Relaxed point defects in Se6Y4Na3S2Ag (P3m1)

Each is one defect in a periodic cell, named by the atoms that it adds and removes. Nearby atoms may have rearranged, and its site needn't be the most stable one. Unless it was free, the lattice is the bulk crystal's, which may come from another functional.

Y in place of one Se atom (Ag7Na21S14Se41Y29, charge +1), relaxed in r2SCAN:
112
Lattice="2.0521 10.6632 0 10.2606 3.5544 0 4.1043 0 -27.4953" pbc="T T T"
Se 8.011 7.005 -27.492
Se 14.227 10.629 -27.477
Y 10.123 8.188 -25.982
Y 14.188 8.206 -25.963
Y 8.065 4.633 -25.879
Y 12.116 4.721 -25.87
Y 12.17 11.766 -25.878
Y 6.043 1.108 -25.803
Y 6.013 8.123 -25.827
Se 8.084 2.29 -24.259
Se 5.998 5.791 -24.289
Se 14.214 5.846 -24.31
Se 10.1 5.856 -24.297
Se 8.081 9.372 -24.311
Se 12.156 9.389 -24.337
Se 14.24 12.975 -24.324
Na 10.174 3.495 -22.352
Na 8.103 7.039 -22.355
Na 12.202 7.062 -22.37
Na 6.039 10.599 -22.365
Na 10.165 10.578 -22.357
Na 14.248 10.594 -22.361
Na 6.046 3.487 -22.338
Se 6.072 1.13 -20.535
Se 4.015 4.688 -20.53
Se 8.127 4.688 -20.529
Se 12.227 4.694 -20.528
Se 6.071 8.24 -20.534
Se 10.175 8.241 -20.528
Se 12.23 11.799 -20.532
Y 4.029 2.318 -18.897
Y 8.128 2.318 -18.898
Y 6.077 5.873 -18.899
Y 10.18 5.874 -18.894
Y 8.127 9.43 -18.898
Y 12.232 9.431 -18.897
Y 14.289 12.982 -18.898
S 6.082 3.507 -17.45
S 10.187 3.504 -17.452
S 4.03 7.06 -17.451
S 8.132 7.063 -17.452
S 12.24 7.061 -17.453
S 6.081 10.614 -17.449
S 10.185 10.614 -17.45
Na 4.054 4.712 -15.658
Na 8.162 4.716 -15.657
Na 12.271 4.714 -15.656
Na 6.113 8.264 -15.654
Na 10.216 8.261 -15.657
Na 8.161 11.821 -15.657
Na 12.263 11.818 -15.655
S 4.083 2.359 -13.872
S 8.186 2.362 -13.875
S 6.134 5.914 -13.874
S 10.241 5.913 -13.869
S 4.086 9.47 -13.874
S 8.187 9.47 -13.875
S 12.293 9.467 -13.874
Y 6.139 3.547 -12.421
Y 10.244 3.542 -12.423
Y 4.087 7.101 -12.422
Y 8.189 7.102 -12.423
Y 12.298 7.102 -12.42
Y 6.14 10.653 -12.419
Y 10.245 10.655 -12.425
Se 2.038 1.178 -10.795
Se 4.094 4.735 -10.787
Se 8.198 4.733 -10.789
Se 6.145 8.284 -10.787
Se 10.246 8.285 -10.792
Se 8.197 11.841 -10.792
Se 12.301 11.84 -10.791
Na 4.102 2.377 -8.963
Na 6.167 5.928 -8.954
Na 10.26 5.93 -8.961
Na 4.11 9.488 -8.97
Na 12.306 9.494 -8.961
Na 10.261 13.019 -8.958
Na 8.225 9.489 -8.948
Se 10.249 3.543 -7.057
Se 2.067 3.62 -7.061
Se 6.233 10.689 -7.057
Se 6.187 3.566 -7.007
Se 8.241 7.141 -6.985
Se 4.144 7.157 -7.001
Se 10.31 10.67 -6.976
Y 2.06 1.204 -5.592
Y 4.128 4.759 -5.48
Y 8.263 4.771 -5.419
Y 10.273 8.294 -5.371
Y 6.18 8.363 -5.411
Y 8.279 11.875 -5.405
Y 12.358 11.868 -5.399
Se 2.109 5.871 -3.766
Se 6.156 5.942 -3.805
Se 10.379 13.093 -3.771
Se 4.048 2.351 -3.737
Se 10.381 5.886 -3.746
Se 8.184 9.549 -3.738
Se 4.143 9.625 -3.748
Ag 6.257 3.562 -2.58
Ag 8.314 7.108 -2.612
Ag 4.149 7.284 -2.559
Ag 10.386 10.727 -2.55
Y 2.051 1.214 -1.987
Ag 3.574 4.555 -1.762
Ag 7.722 11.486 -1.792
Ag 12.083 14.061 -0.332
Se 1.878 3.396 -0.074
Se 5.924 10.587 -0.09
Se 6.011 3.467 -0.004
Se 8.076 6.997 -0.027

Y in place of one Se atom (Ag7Na21S14Se41Y29, charge +3), relaxed in r2SCAN:
112
Lattice="2.0521 10.6632 0 10.2606 3.5544 0 4.1043 0 -27.4953" pbc="T T T"
Se 6.217 3.862 -27.481
Se 8.173 7.291 -27.451
Se 10.162 3.859 -27.439
Y 10.221 8.551 -26.016
Y 6.156 1.41 -25.907
Y 6.114 8.497 -25.925
Y 12.293 12.047 -25.901
Y 12.335 4.971 -25.803
Y 14.314 8.562 -25.846
Y 8.182 5.067 -25.666
Se 8.219 9.704 -24.405
Se 12.233 9.69 -24.356
Se 8.192 2.57 -24.312
Se 14.387 6.144 -24.316
Se 10.295 6.246 -24.298
Se 14.324 13.233 -24.318
Se 6.087 6.167 -24.23
Na 6.152 3.647 -22.286
Na 10.254 3.64 -22.289
Na 8.206 7.249 -22.277
Na 12.306 7.228 -22.286
Na 6.156 10.758 -22.311
Na 10.243 10.77 -22.314
Na 14.325 10.781 -22.29
Se 6.151 1.247 -20.543
Se 4.095 4.807 -20.543
Se 8.205 4.81 -20.548
Se 12.309 4.806 -20.547
Se 6.147 8.365 -20.541
Se 10.256 8.366 -20.537
Se 12.3 11.912 -20.539
Y 4.099 2.424 -18.901
Y 8.203 2.426 -18.898
Y 6.151 5.979 -18.902
Y 10.257 5.977 -18.901
Y 8.204 9.535 -18.893
Y 12.308 9.534 -18.893
Y 14.357 13.09 -18.897
S 6.153 3.603 -17.459
S 10.256 3.604 -17.456
S 4.104 7.157 -17.457
S 8.206 7.155 -17.458
S 12.309 7.153 -17.457
S 6.151 10.712 -17.455
S 10.257 10.713 -17.453
Na 4.1 4.733 -15.695
Na 8.203 4.744 -15.696
Na 12.316 4.734 -15.69
Na 6.162 8.291 -15.694
Na 10.265 8.294 -15.693
Na 8.208 11.851 -15.691
Na 12.31 11.851 -15.697
S 4.109 2.313 -13.875
S 8.214 2.313 -13.88
S 6.161 5.865 -13.876
S 10.266 5.869 -13.876
S 4.11 9.42 -13.879
S 8.215 9.42 -13.878
S 12.318 9.42 -13.875
Y 6.164 3.49 -12.456
Y 10.268 3.491 -12.463
Y 4.113 7.044 -12.458
Y 8.215 7.044 -12.458
Y 12.32 7.045 -12.453
Y 6.164 10.599 -12.459
Y 10.267 10.601 -12.46
Se 2.057 1.106 -10.798
Se 4.114 4.662 -10.79
Se 8.217 4.658 -10.793
Se 6.164 8.219 -10.797
Se 10.265 8.217 -10.791
Se 8.223 11.768 -10.797
Se 12.322 11.773 -10.798
Na 4.12 2.233 -9.095
Na 6.174 5.828 -9.097
Na 10.257 5.802 -9.087
Na 4.108 9.376 -9.083
Na 8.214 9.377 -9.081
Na 12.312 9.382 -9.1
Na 10.279 12.915 -9.071
Se 2.053 3.26 -7.036
Se 6.166 3.267 -7
Se 8.224 6.819 -6.977
Se 4.109 6.914 -7.028
Se 6.181 10.399 -7.013
Se 10.341 10.416 -6.952
Se 10.274 3.253 -6.945
Y 4.084 4.547 -5.664
Y 2.054 0.91 -5.478
Y 6.2 8.031 -5.465
Y 8.256 11.562 -5.481
Y 8.23 4.455 -5.419
Y 10.277 8.039 -5.432
Y 12.358 11.584 -5.305
Se 10.306 5.694 -3.78
Se 4.267 9.228 -3.77
Se 8.171 9.21 -3.764
Se 6.014 5.304 -3.715
Se 2.187 5.465 -3.71
Se 10.249 12.745 -3.734
Ag 6.205 11.315 -3.219
Ag 7.792 6.758 -2.538
Ag 4.197 6.878 -2.46
Ag 10.348 10.271 -2.51
Ag 12.607 13.932 -2.515
Y 4.106 3.084 -1.671
Ag 7.974 3.847 -1.684
Ag 10.396 7.446 -1.695
Se 6.134 11.192 -0.311
Se 10.204 3.797 -0.005
Se 8.215 7.308 -0.023
Se 10.223 10.868 -0.007

Y in place of one Se atom (Ag7Na21S14Se41Y29, charge +5), loosely relaxed in r2SCAN:
112
Lattice="2.0521 10.6632 0 10.2606 3.5544 0 4.1043 0 -27.4953" pbc="T T T"
Se 6.202 3.564 -27.485
Se 14.309 3.651 -27.488
Se 8.252 7.141 -27.475
Y 6.123 8.32 -25.959
Y 12.316 4.764 -25.789
Y 10.209 8.304 -25.772
Y 14.322 8.372 -25.774
Y 12.318 11.858 -25.762
Y 6.097 1.195 -25.739
Y 8.183 4.825 -25.725
Se 8.19 2.401 -24.284
Se 6.118 5.99 -24.288
Se 10.274 5.965 -24.263
Se 14.315 5.975 -24.274
Se 8.16 9.487 -24.302
Se 12.274 9.496 -24.265
Se 14.359 13.061 -24.309
Na 6.146 3.576 -22.192
Na 10.246 3.564 -22.193
Na 8.179 7.137 -22.186
Na 12.302 7.129 -22.168
Na 6.135 10.66 -22.188
Na 10.238 10.681 -22.188
Na 14.358 10.691 -22.188
Se 6.137 1.2 -20.536
Se 12.297 4.749 -20.534
Se 4.095 4.756 -20.535
Se 8.195 4.755 -20.537
Se 6.142 8.306 -20.528
Se 10.242 8.31 -20.533
Se 12.299 11.86 -20.534
Y 4.088 2.38 -18.883
Y 8.194 2.381 -18.882
Y 6.146 5.936 -18.879
Y 10.248 5.936 -18.885
Y 8.191 9.49 -18.879
Y 12.3 9.486 -18.881
Y 14.353 13.04 -18.879
S 6.144 3.564 -17.463
S 10.249 3.565 -17.461
S 4.093 7.114 -17.457
S 8.201 7.118 -17.458
S 12.301 7.117 -17.458
S 6.143 10.676 -17.458
S 10.248 10.671 -17.462
Na 4.104 4.738 -15.719
Na 8.202 4.747 -15.721
Na 12.3 4.747 -15.718
Na 6.146 8.298 -15.721
Na 10.248 8.3 -15.716
Na 8.199 11.854 -15.722
Na 12.306 11.851 -15.727
S 4.101 2.37 -13.927
S 8.203 2.371 -13.931
S 6.155 5.924 -13.931
S 10.256 5.926 -13.93
S 4.102 9.479 -13.933
S 8.199 9.478 -13.932
S 12.311 9.476 -13.934
Y 6.154 3.553 -12.526
Y 10.26 3.555 -12.532
Y 4.102 7.106 -12.535
Y 8.207 7.108 -12.53
Y 12.312 7.109 -12.526
Y 6.153 10.665 -12.527
Y 10.258 10.66 -12.536
Se 2.049 1.182 -10.85
Se 4.112 4.737 -10.851
Se 8.207 4.732 -10.855
Se 6.154 8.29 -10.86
Se 10.258 8.29 -10.858
Se 8.209 11.836 -10.853
Se 12.311 11.84 -10.871
Na 4.097 9.469 -9.26
Na 12.323 9.47 -9.26
Na 10.263 13.011 -9.253
Na 4.111 2.36 -9.225
Na 6.173 5.933 -9.236
Na 10.249 5.928 -9.241
Na 8.205 9.452 -9.233
Se 10.162 3.418 -7.1
Se 4.116 7.248 -7.107
Se 10.453 10.573 -7.085
Se 2.131 3.497 -7.042
Se 6.143 3.492 -7.017
Se 8.26 7.074 -7.035
Se 6.207 10.684 -7.029
Y 1.894 1.037 -5.757
Y 4.133 4.942 -5.755
Y 8.449 11.695 -5.717
Y 8.206 4.721 -5.505
Y 10.319 8.223 -5.486
Y 6.235 8.285 -5.513
Y 12.361 11.818 -5.341
Se 2.173 5.741 -3.784
Se 6.101 5.763 -3.832
Se 10.46 5.878 -3.818
Se 8.203 9.531 -3.827
Se 4.277 9.586 -3.821
Se 10.15 13.028 -3.8
Ag 8.222 6.977 -2.788
Ag 4.063 7.174 -2.562
Ag 10.394 10.698 -2.577
Ag 12.43 14.02 -2.56
Ag 7.95 4.376 -1.635
Ag 10.531 8.08 -1.6
Ag 6.263 8.623 -1.548
Y 4.038 2.446 -1.371
Se 8.19 7.14 -0.087
Se 6.113 10.806 -0.064
Se 6.038 3.553 -0.036
Se 10.188 10.637 0.001

Y in place of one Se atom (Ag7Na21S14Se41Y29, charge -1), loosely relaxed in r2SCAN:
112
Lattice="2.0521 10.6632 0 10.2606 3.5544 0 4.1043 0 -27.4953" pbc="T T T"
Se 10.244 3.542 -27.478
Se 6.161 3.55 -27.482
Se 10.257 10.669 -27.478
Se 4.099 0.012 -27.383
Se 8.21 7.1 -27.384
Se 14.345 10.653 -27.382
Se 12.303 7.109 -27.325
Y 12.304 4.729 -25.859
Y 6.151 8.291 -25.882
Y 10.248 8.3 -25.855
Y 14.368 8.288 -25.863
Y 6.15 1.182 -25.827
Y 8.204 4.739 -25.828
Y 12.31 11.841 -25.822
Se 4.095 2.362 -24.216
Se 8.205 2.366 -24.194
Se 6.149 5.914 -24.215
Se 10.254 5.922 -24.216
Se 8.204 9.475 -24.211
Se 12.315 9.473 -24.213
Se 14.357 13.03 -24.21
Na 6.152 3.545 -22.398
Na 10.256 3.559 -22.395
Na 8.197 7.101 -22.399
Na 12.3 7.11 -22.401
Na 6.145 10.663 -22.394
Na 10.261 10.658 -22.398
Na 14.366 10.66 -22.396
Se 6.153 1.183 -20.49
Se 4.099 4.738 -20.491
Se 8.201 4.739 -20.49
Se 12.308 4.741 -20.49
Se 6.152 8.295 -20.492
Se 10.255 8.292 -20.49
Se 12.308 11.848 -20.494
Y 4.102 2.366 -18.88
Y 8.207 2.367 -18.877
Y 6.154 5.924 -18.88
Y 10.255 5.921 -18.879
Y 8.204 9.478 -18.879
Y 12.31 9.479 -18.881
Y 14.358 13.029 -18.879
S 6.152 3.554 -17.417
S 10.26 3.554 -17.415
S 4.104 7.104 -17.416
S 8.207 7.109 -17.416
S 12.311 7.106 -17.419
S 6.152 10.659 -17.416
S 10.258 10.657 -17.417
Na 8.205 4.745 -15.65
Na 12.31 11.844 -15.651
Na 4.102 4.736 -15.649
Na 12.316 4.734 -15.643
Na 6.157 8.292 -15.644
Na 10.264 8.292 -15.643
Na 8.211 11.851 -15.647
S 4.108 2.369 -13.889
S 8.214 2.368 -13.884
S 6.156 5.929 -13.88
S 10.259 5.92 -13.882
S 4.103 9.475 -13.884
S 8.214 9.478 -13.881
S 12.315 9.483 -13.882
Y 10.265 3.55 -12.411
Y 6.162 3.555 -12.424
Y 4.104 7.11 -12.41
Y 8.213 7.108 -12.411
Y 12.313 7.107 -12.425
Y 6.16 10.661 -12.423
Y 10.268 10.664 -12.41
Se 2.065 1.184 -10.809
Se 4.107 4.73 -10.809
Se 8.213 4.733 -10.804
Se 6.16 8.293 -10.803
Se 10.268 8.292 -10.802
Se 12.318 11.846 -10.797
Se 8.21 11.852 -10.809
Na 4.115 2.37 -8.868
Na 8.179 2.389 -8.883
Na 6.147 5.86 -8.907
Na 10.33 5.944 -8.912
Na 12.328 9.438 -8.884
Na 4.149 9.509 -8.883
Na 8.162 9.526 -8.905
Se 8.208 7.111 -7.165
Se 10.319 3.638 -7.112
Se 4.153 7.035 -7.115
Se 10.182 10.664 -7.125
Se 2.153 3.503 -6.989
Se 6.075 3.515 -6.992
Se 6.162 10.769 -6.985
Y 12.317 11.854 -5.712
Y 8.193 4.713 -5.586
Y 6.148 8.325 -5.582
Y 10.303 8.286 -5.589
Y 2.104 1.209 -5.189
Y 4.094 4.715 -5.195
Y 8.182 11.878 -5.207
Se 10.081 5.893 -3.858
Se 1.886 6.126 -3.894
Se 6.239 6.108 -3.851
Se 4.02 9.254 -3.883
Se 8.338 9.329 -3.881
Se 10.511 13.073 -3.889
Ag 6.097 3.497 -3.208
Ag 2.131 3.561 -3.169
Ag 6.151 10.732 -3.188
Ag 10.578 3.661 -2.423
Ag 4.036 6.792 -2.432
Ag 9.964 10.911 -2.417
Ag 8.232 7.132 -2.331
Y 4.104 2.364 -1.592

Y in place of one Se atom (Ag7Na21S14Se41Y29, charge +2, atomic moments summing to 0.6 μB), relaxed in r2SCAN:
112
Lattice="2.0521 10.6632 0 10.2606 3.5544 0 4.1043 0 -27.4953" pbc="T T T"
Se 10.119 3.458 -27.49
Se 14.215 10.657 -27.487
Y 10.107 8.196 -25.983
Y 14.175 8.207 -25.974
Y 8.05 4.627 -25.875
Y 12.116 4.717 -25.859
Y 12.161 11.765 -25.864
Y 6.036 1.104 -25.808
Y 6.014 8.117 -25.816
Se 12.151 9.378 -24.354
Se 8.062 2.28 -24.281
Se 5.985 5.788 -24.31
Se 14.223 5.845 -24.347
Se 10.091 5.851 -24.316
Se 8.068 9.381 -24.338
Se 14.235 12.974 -24.338
Na 6.044 3.492 -22.303
Na 10.167 3.494 -22.307
Na 8.106 7.051 -22.309
Na 12.217 7.055 -22.328
Na 6.039 10.605 -22.32
Na 10.161 10.584 -22.316
Na 14.249 10.597 -22.319
Se 6.069 1.133 -20.543
Se 4.02 4.689 -20.544
Se 8.122 4.693 -20.542
Se 12.23 4.692 -20.543
Se 6.068 8.245 -20.547
Se 10.179 8.242 -20.543
Se 12.227 11.798 -20.544
Y 4.024 2.323 -18.895
Y 8.129 2.323 -18.897
Y 6.077 5.877 -18.895
Y 10.182 5.876 -18.895
Y 8.129 9.427 -18.898
Y 12.234 9.429 -18.894
Y 14.284 12.985 -18.895
S 6.082 10.617 -17.451
S 6.081 3.508 -17.449
S 10.186 3.51 -17.446
S 4.03 7.063 -17.447
S 8.135 7.062 -17.446
S 12.238 7.061 -17.444
S 10.184 10.616 -17.45
Na 4.052 4.713 -15.655
Na 8.155 4.714 -15.656
Na 12.274 4.712 -15.652
Na 6.113 8.264 -15.661
Na 10.216 8.262 -15.657
Na 8.158 11.817 -15.658
Na 12.256 11.819 -15.659
S 4.081 2.359 -13.859
S 8.183 2.358 -13.864
S 6.131 5.914 -13.864
S 10.235 5.913 -13.863
S 4.08 9.465 -13.862
S 8.184 9.465 -13.864
S 12.289 9.467 -13.863
Y 6.137 3.546 -12.424
Y 10.24 3.545 -12.425
Y 4.086 7.098 -12.425
Y 8.188 7.097 -12.425
Y 12.292 7.099 -12.424
Y 6.138 10.652 -12.425
Y 10.239 10.653 -12.429
Se 2.039 1.175 -10.781
Se 4.091 4.733 -10.777
Se 8.192 4.73 -10.775
Se 6.144 8.282 -10.778
Se 10.244 8.286 -10.78
Se 8.195 11.837 -10.78
Se 12.296 11.837 -10.783
Na 4.103 2.375 -9.012
Na 6.163 5.93 -8.999
Na 10.263 5.925 -9.013
Na 4.107 9.482 -9.022
Na 8.218 9.476 -9
Na 12.306 9.489 -9.009
Na 10.252 13.019 -9.005
Se 10.248 3.544 -7.045
Se 2.072 3.623 -7.037
Se 6.186 3.565 -6.988
Se 8.251 7.14 -6.963
Se 4.144 7.167 -6.986
Se 6.239 10.687 -7.033
Se 10.315 10.671 -6.963
Y 2.063 1.204 -5.601
Y 4.137 4.78 -5.485
Y 8.261 4.762 -5.421
Y 10.28 8.307 -5.369
Y 6.188 8.354 -5.414
Y 8.294 11.874 -5.412
Y 12.36 11.871 -5.396
Se 2.125 5.867 -3.77
Se 10.374 5.887 -3.753
Se 6.181 5.952 -3.802
Se 4.14 9.624 -3.758
Se 10.387 13.097 -3.756
Se 4.063 2.36 -3.737
Se 8.187 9.55 -3.739
Ag 6.265 3.588 -2.561
Ag 8.327 7.128 -2.581
Ag 4.18 7.289 -2.55
Ag 10.432 10.705 -2.551
Y 2.079 1.22 -1.984
Ag 7.771 11.476 -1.775
Ag 3.585 4.574 -1.747
Ag 12.031 14.018 -0.406
Se 1.876 3.381 -0.084
Se 5.922 10.605 -0.089
Se 3.895 6.986 0
Se 8.059 6.99 -0.02

Y in place of one Se atom (Ag7Na21S14Se41Y29, charge +4, atomic moments summing to 0.4 μB), loosely relaxed in r2SCAN:
112
Lattice="2.0521 10.6632 0 10.2606 3.5544 0 4.1043 0 -27.4953" pbc="T T T"
Y 6.121 8.325 -25.974
Y 6.098 1.204 -25.808
Y 8.182 4.824 -25.795
Y 12.306 4.772 -25.849
Y 10.213 8.311 -25.831
Y 14.326 8.367 -25.836
Y 12.315 11.863 -25.817
Se 8.185 2.405 -24.323
Se 6.121 5.978 -24.323
Se 10.264 5.968 -24.307
Se 14.318 5.973 -24.322
Se 8.169 9.502 -24.337
Se 12.281 9.5 -24.306
Se 14.348 13.071 -24.338
Na 6.148 3.577 -22.24
Na 10.246 3.566 -22.24
Na 8.183 7.136 -22.236
Na 12.302 7.13 -22.224
Na 6.132 10.673 -22.241
Na 10.232 10.688 -22.241
Na 14.359 10.691 -22.235
Se 6.138 1.202 -20.549
Se 4.094 4.756 -20.548
Se 8.196 4.756 -20.55
Se 12.298 4.753 -20.547
Se 6.143 8.311 -20.545
Se 10.244 8.312 -20.549
Se 12.297 11.863 -20.55
Y 4.089 2.382 -18.895
Y 8.194 2.382 -18.893
Y 6.145 5.938 -18.894
Y 10.249 5.939 -18.897
Y 8.193 9.492 -18.893
Y 12.3 9.489 -18.895
Y 14.351 13.043 -18.893
S 6.143 3.566 -17.467
S 10.249 3.568 -17.467
S 4.092 7.116 -17.464
S 8.2 7.121 -17.465
S 12.301 7.12 -17.463
S 6.143 10.677 -17.463
S 10.249 10.673 -17.467
Na 4.102 4.738 -15.702
Na 8.201 4.747 -15.707
Na 12.302 4.744 -15.702
Na 6.149 8.298 -15.708
Na 10.253 8.301 -15.703
Na 8.204 11.854 -15.7
Na 12.305 11.852 -15.705
S 4.104 2.367 -13.907
S 8.207 2.369 -13.911
S 6.158 5.924 -13.909
S 10.257 5.924 -13.909
S 4.104 9.475 -13.91
S 8.205 9.475 -13.911
S 12.314 9.476 -13.912
Y 6.158 3.552 -12.494
Y 10.263 3.553 -12.497
Y 4.106 7.104 -12.496
Y 8.21 7.107 -12.493
Y 12.314 7.107 -12.494
Y 6.158 10.66 -12.494
Y 10.262 10.658 -12.498
Se 2.056 1.179 -10.827
Se 4.109 4.733 -10.827
Se 8.213 4.73 -10.825
Se 6.158 8.288 -10.827
Se 10.264 8.288 -10.825
Se 8.214 11.839 -10.828
Se 12.316 11.84 -10.832
Na 4.12 2.355 -9.157
Na 6.166 5.919 -9.163
Na 10.265 5.914 -9.16
Na 4.104 9.471 -9.166
Na 8.216 9.464 -9.158
Na 12.323 9.47 -9.164
Na 10.268 13.014 -9.161
Se 2.093 3.504 -7.046
Se 6.168 3.506 -7.024
Se 10.267 3.46 -7.031
Se 4.103 7.134 -7.039
Se 8.254 7.077 -7.046
Se 6.2 10.649 -7.027
Se 10.359 10.639 -7.019
Y 2.01 1.095 -5.616
Y 4.117 4.8 -5.626
Y 8.326 11.768 -5.588
Y 8.252 4.721 -5.512
Y 6.206 8.237 -5.51
Y 10.292 8.263 -5.489
Y 12.359 11.811 -5.343
Se 6.137 5.725 -3.823
Se 2.116 5.763 -3.769
Se 10.44 5.919 -3.81
Se 4.281 9.521 -3.797
Se 8.161 9.506 -3.809
Se 10.192 13.058 -3.794
Ag 8.21 6.97 -2.753
Ag 4.104 7.067 -2.579
Ag 10.314 10.712 -2.601
Ag 12.475 14.105 -2.585
Ag 7.924 4.326 -1.691
Ag 10.562 8.083 -1.658
Y 4.056 2.434 -1.613
Ag 6.233 8.686 -1.641
Se 2.124 3.55 -0.061
Se 6.021 3.543 -0.084
Se 8.184 7.158 -0.087
Se 6.118 10.823 -0.108
Se 10.199 3.643 -0.016
Se 4.134 7.154 -0.001
Se 10.198 10.648 -0.018

Y in place of one Na atom (Ag7Na20S14Se42Y29, charge +2), relaxed in r2SCAN:
112
Lattice="2.0521 10.6632 0 10.2606 3.5544 0 4.1043 0 -27.4953" pbc="T T T"
Se 4.102 0.005 -27.387
Se 10.257 3.535 -27.39
Se 6.135 3.574 -27.386
Se 8.227 7.124 -27.387
Se 12.328 7.128 -27.38
Se 10.261 10.646 -27.377
Se 14.341 10.679 -27.379
Y 6.172 1.208 -25.909
Y 8.21 4.744 -25.863
Y 12.287 4.75 -25.912
Y 6.162 8.274 -25.91
Y 10.284 8.273 -25.853
Y 14.374 8.332 -25.856
Y 12.279 11.846 -25.853
Se 8.198 2.365 -24.219
Se 6.16 5.938 -24.219
Se 10.273 5.922 -24.217
Se 12.315 9.482 -24.21
Se 4.101 2.298 -24.13
Se 8.145 9.519 -24.13
Se 14.427 13.071 -24.13
Na 6.191 3.613 -22.417
Na 10.191 3.56 -22.413
Na 8.242 7.057 -22.41
Na 12.272 7.166 -22.407
Na 14.345 10.604 -22.403
Y 6.154 10.666 -22.429
Na 10.329 10.678 -22.402
Se 6.096 1.156 -20.61
Se 12.37 4.71 -20.609
Se 6.158 8.367 -20.609
Se 4.103 4.735 -20.526
Se 8.206 4.744 -20.531
Se 10.251 8.303 -20.527
Se 12.319 11.858 -20.525
Y 4.099 2.388 -18.879
Y 8.229 2.376 -18.918
Y 6.146 5.904 -18.917
Y 10.244 5.946 -18.919
Y 8.224 9.478 -18.877
Y 12.311 9.481 -18.912
Y 14.354 13.023 -18.878
S 6.165 3.553 -17.487
S 10.26 3.565 -17.491
S 4.123 7.111 -17.477
S 8.202 7.107 -17.486
S 12.305 7.095 -17.478
S 6.156 10.666 -17.473
S 10.251 10.681 -17.475
Na 4.102 4.739 -15.631
Na 8.21 4.743 -15.634
Na 12.313 4.737 -15.636
Na 6.16 8.295 -15.635
Na 10.26 8.297 -15.63
Na 8.207 11.85 -15.634
Na 12.311 11.851 -15.632
S 4.104 2.372 -13.891
S 8.208 2.372 -13.893
S 6.157 5.925 -13.893
S 10.26 5.926 -13.892
S 4.103 9.481 -13.892
S 8.208 9.479 -13.891
S 12.312 9.48 -13.893
Y 6.158 3.556 -12.429
Y 10.26 3.555 -12.43
Y 4.106 7.11 -12.431
Y 8.209 7.108 -12.429
Y 12.313 7.109 -12.43
Y 6.156 10.664 -12.429
Y 10.261 10.664 -12.429
Se 2.052 1.184 -10.805
Se 4.107 4.739 -10.806
Se 8.21 4.737 -10.803
Se 6.158 8.292 -10.805
Se 10.261 8.292 -10.804
Se 8.21 11.848 -10.804
Se 12.315 11.847 -10.805
Na 4.097 2.371 -8.975
Na 6.162 5.925 -8.973
Na 10.257 5.919 -8.972
Na 4.106 9.48 -8.975
Na 8.203 9.48 -8.971
Na 12.318 9.476 -8.975
Na 10.266 13.027 -8.974
Se 2.051 3.557 -7.027
Se 6.154 3.554 -7.029
Se 10.261 3.555 -7.03
Se 4.107 7.108 -7.028
Se 8.209 7.111 -7.028
Se 6.156 10.664 -7.028
Se 10.259 10.661 -7.028
Y 2.052 1.187 -5.444
Y 4.105 4.738 -5.44
Y 8.208 4.739 -5.445
Y 6.159 8.293 -5.441
Y 10.261 8.293 -5.439
Y 8.208 11.849 -5.442
Y 12.314 11.847 -5.447
Se 4.104 2.367 -3.797
Se 2.055 5.924 -3.798
Se 6.159 5.921 -3.798
Se 10.259 5.919 -3.802
Se 4.108 9.479 -3.807
Se 8.212 9.48 -3.796
Se 10.266 13.03 -3.807
Ag 6.166 3.545 -2.447
Ag 10.267 3.541 -2.443
Ag 2.046 3.55 -2.443
Ag 4.106 7.115 -2.444
Ag 8.207 7.106 -2.439
Ag 6.151 10.66 -2.437
Ag 10.272 10.667 -2.438
